Relaxed crystal structures

Hf7O8N4 (P-1), relaxed in r2SCAN+rVV10:
{"group": "P-1", "cell": {"a": 6.172, "b": 6.266, "c": 6.098, "alpha": 99.35, "beta": 98.67, "gamma": 99.26}, "sites": [["Hf", "1a", 0, 0, 0], ["Hf", "2i", 0.1487, 0.3139, 0.6056], ["Hf", "2i", 0.6011, 0.1253, 0.2777], ["Hf", "2i", 0.2814, 0.6056, 0.1298], ["N", "2i", 0.3216, 0.9255, 0.0699], ["N", "2i", 0.0829, 0.3234, 0.9228], ["O", "2i", 0.9427, 0.0951, 0.3297], ["O", "2i", 0.4393, 0.574, 0.8115], ["O", "2i", 0.8152, 0.421, 0.5645], ["O", "2i", 0.5831, 0.8296, 0.4327]]}

Hf7O8N4 (P1), relaxed in r2SCAN+rVV10:
{"group": "P1", "cell": {"a": 6.242, "b": 6.19, "c": 6.112, "alpha": 99.3, "beta": 99.36, "gamma": 99.84}, "sites": [["Hf", "1a", 0, 0, 0], ["Hf", "1a", 0.1408, 0.3074, 0.6005], ["Hf", "1a", 0.5807, 0.1064, 0.307], ["Hf", "1a", 0.3085, 0.5842, 0.1358], ["Hf", "1a", 0.8587, 0.6719, 0.3832], ["Hf", "1a", 0.3686, 0.849, 0.6981], ["Hf", "1a", 0.6906, 0.3659, 0.8483], ["N", "1a", 0.311, 0.908, 0.065], ["N", "1a", 0.0624, 0.3242, 0.9263], ["O", "1a", 0.9224, 0.0732, 0.3241], ["O", "1a", 0.6727, 0.0416, 0.9055], ["O", "1a", 0.8641, 0.6777, 0.0504], ["O", "1a", 0.0346, 0.8927, 0.6735], ["O", "1a", 0.4328, 0.5577, 0.8119], ["O", "1a", 0.8024, 0.4118, 0.56], ["O", "1a", 0.5779, 0.7993, 0.4254], ["O", "1a", 0.5688, 0.3973, 0.1693], ["N", "1a", 0.1707, 0.5739, 0.4224], ["N", "1a", 0.4108, 0.1548, 0.572]]}

Hf2ON2 (Pnma), relaxed in r2SCAN+rVV10:
{"group": "Pbnm", "cell": {"a": 8.376, "b": 8.441, "c": 3.081}, "sites": [["Hf", "4c", 0.3214, 0.9954, 0.25], ["Hf", "4c", 0.5011, 0.3182, 0.25], ["N", "4c", 0.8666, 0.0476, 0.25], ["N", "4c", 0.5555, 0.8757, 0.25], ["O", "4c", 0.1898, 0.2249, 0.25]]}

Hf2ON2 (Pbcn), relaxed in r2SCAN+rVV10:
{"group": "Pbcn", "cell": {"a": 8.036, "b": 5.416, "c": 5.494}, "sites": [["Hf", "8d", 0.1184, 0.7401, 0.0286], ["N", "8d", 0.8478, 0.6174, 0.0988], ["O", "4c", 0, 0.0468, 0.25]]}

Lu3O3N (Cmcm), relaxed in r2SCAN+rVV10:
{"group": "Cmcm", "cell": {"a": 3.201, "b": 10.787, "c": 10.433}, "sites": [["Lu", "4c", 0, 0.3879, 0.25], ["Lu", "8f", 0, 0.1281, 0.0694], ["O", "4c", 0, 0.0262, 0.25], ["O", "8f", 0, 0.2255, 0.6225], ["N", "4b", 0, 0.5, 0]]}

Hf2ON2 (I-42d), relaxed in r2SCAN+rVV10:
{"group": "I-42d", "cell": {"a": 5.191, "c": 9.491}, "sites": [["Hf", "8d", 0.2112, 0.25, 0.125], ["O", "4a", 0, 0, 0], ["N", "8c", 0, 0, 0.2754]]}
